Relaxed surfaces of Rb2HfO3 (Pnma)

Miller indices refer to the conventional cell with roughly a = 5.8 Å, b = 10.7 Å, c = 7.4 Å. A slab's termination, or an adsorbate's site, needn't be the most stable one. Unless it was free, the lattice is the bulk crystal's, which may come from another functional.

A (011) slab (8 Hf, 24 O and 16 Rb atoms), relaxed in r2SCAN with the first 12 atoms held:
48
Lattice="5.8337 0 0 0 13.0409 0 0 0 27.8374" pbc="T T F"
Rb 4.387 2 12.066
Rb 4.363 8.52 12.066
O 1.395 0.5 12.961
O 1.521 7.021 12.961
Rb 1.471 3.191 13.794
Rb 1.446 9.711 13.794
Rb 4.363 5.651 14.043
Rb 4.387 12.171 14.043
O 4.312 1.821 14.877
O 4.438 8.341 14.877
Rb 1.471 0.321 15.771
Rb 1.446 6.842 15.771
Rb 4.366 1.306 8.126
Rb 4.385 7.827 8.126
O 4.415 3.824 9.001
O 4.336 10.344 9.001
Rb 1.454 2.752 9.806
Rb 1.463 9.272 9.806
O 2.935 0.143 10.143
O 5.794 0.126 10.119
O 2.957 6.646 10.119
O 5.815 6.663 10.143
Hf 4.393 5.136 10.389
Hf 4.358 11.657 10.389
Hf 1.478 5.96 11.38
Hf 1.439 12.48 11.38
O 0.025 4.486 11.675
O 2.917 4.473 11.657
O 0 10.993 11.657
O 2.892 11.007 11.675
O 2.917 4.369 16.18
O 5.809 4.355 16.162
O 0 10.889 16.18
O 2.942 10.876 16.162
Hf 4.356 2.882 16.457
Hf 4.394 9.402 16.457
Hf 1.441 3.705 17.449
Hf 1.476 10.226 17.449
O 0.019 2.179 17.694
O 2.877 2.196 17.718
O 0.04 8.716 17.718
O 2.898 8.699 17.694
Rb 4.38 6.09 18.032
Rb 4.371 12.61 18.032
O 1.419 5.018 18.837
O 1.498 11.538 18.837
Rb 1.449 1.015 19.711
Rb 1.468 7.535 19.711

A (010) slab (4 Hf, 12 O and 8 Rb atoms), relaxed in r2SCAN:
24
Lattice="5.8337 0 0 0 7.4002 0 0 0 24.7534" pbc="T T F"
Rb 4.506 4.268 7.974
Rb 1.589 6.833 7.974
O 0.018 1.745 8.405
O 2.935 1.955 8.405
O 1.225 4.42 9.604
O 4.142 6.68 9.604
Hf 4.335 1.187 9.678
Hf 1.418 2.513 9.678
O 5.808 1.811 11.031
O 2.891 1.889 11.031
Rb 4.414 4.517 11.442
Rb 1.497 6.584 11.442
Rb 4.337 0.817 13.312
Rb 1.42 2.883 13.312
O 2.942 5.512 13.723
O 0.026 5.589 13.723
O 1.692 0.72 15.149
O 4.609 2.98 15.149
Hf 4.416 4.887 15.076
Hf 1.499 6.213 15.076
O 2.899 5.445 16.349
O 5.816 5.655 16.349
Rb 4.245 0.568 16.78
Rb 1.328 3.133 16.78

A (021) slab (12 Hf, 36 O and 24 Rb atoms), relaxed in r2SCAN with the first 32 atoms held:
72
Lattice="5.8337 0 0 0 18.2854 0 0 0 29.7436" pbc="T T F"
O 4.312 7.01 12.296
Rb 4.387 4.196 12.407
O 5.823 9.832 12.697
O 2.906 9.86 12.717
O 0.011 14.443 12.701
O 2.928 14.416 12.681
Rb 1.446 1.794 12.991
O 1.521 17.265 13.102
Hf 4.356 8.549 13.412
Rb 1.471 5.895 13.639
Rb 4.387 12.232 13.932
Hf 1.439 9.578 14.159
O 4.438 0.863 14.469
Rb 4.363 16.334 14.579
O 0.011 3.712 14.89
O 2.928 3.684 14.87
O 2.906 8.295 14.873
O 5.823 8.268 14.854
Rb 1.471 13.931 15.164
O 1.395 11.117 15.275
Hf 4.395 2.402 15.585
Rb 1.446 18.033 15.812
Rb 4.363 6.085 16.105
Hf 1.478 3.43 16.331
O 4.312 13 16.641
Rb 4.387 10.186 16.752
O 0.011 2.148 17.046
O 2.928 2.12 17.026
O 5.823 15.822 17.043
O 2.906 15.849 17.063
Rb 1.446 7.783 17.337
O 1.521 4.969 17.448
Rb 4.414 4.881 6.75
Rb 4.393 16.338 8.231
O 4.377 0.632 8.354
O 0.006 3.623 8.381
O 2.966 3.675 8.412
Hf 4.388 2.364 9.174
Rb 1.468 0.014 9.309
Hf 1.472 3.497 9.812
Rb 4.41 10.373 10.445
O 4.421 12.943 10.362
O 2.954 15.956 10.531
O 5.828 15.974 10.544
O 0.026 2.203 10.605
O 2.898 2.191 10.595
Rb 1.857 7.463 10.819
O 1.469 4.963 11.041
Hf 4.396 14.638 11.261
Rb 1.467 12.236 11.573
Rb 4.371 0.042 11.769
Hf 1.48 15.743 11.95
Hf 4.354 14.522 17.794
Rb 1.463 11.937 17.975
Rb 4.367 18.029 18.171
Hf 1.438 15.627 18.482
O 4.364 7.016 18.703
Rb 3.976 4.517 18.925
O 2.935 9.789 19.149
O 5.808 9.776 19.138
O 0.006 14.291 19.2
O 2.879 14.309 19.212
Rb 1.423 1.606 19.299
O 1.413 17.322 19.381
Hf 4.361 8.483 19.932
Rb 4.365 11.965 20.435
Hf 1.445 9.616 20.57
O 2.868 8.305 21.332
O 5.828 8.357 21.363
O 1.457 11.347 21.389
Rb 1.441 13.927 21.512
Rb 1.42 7.099 22.993
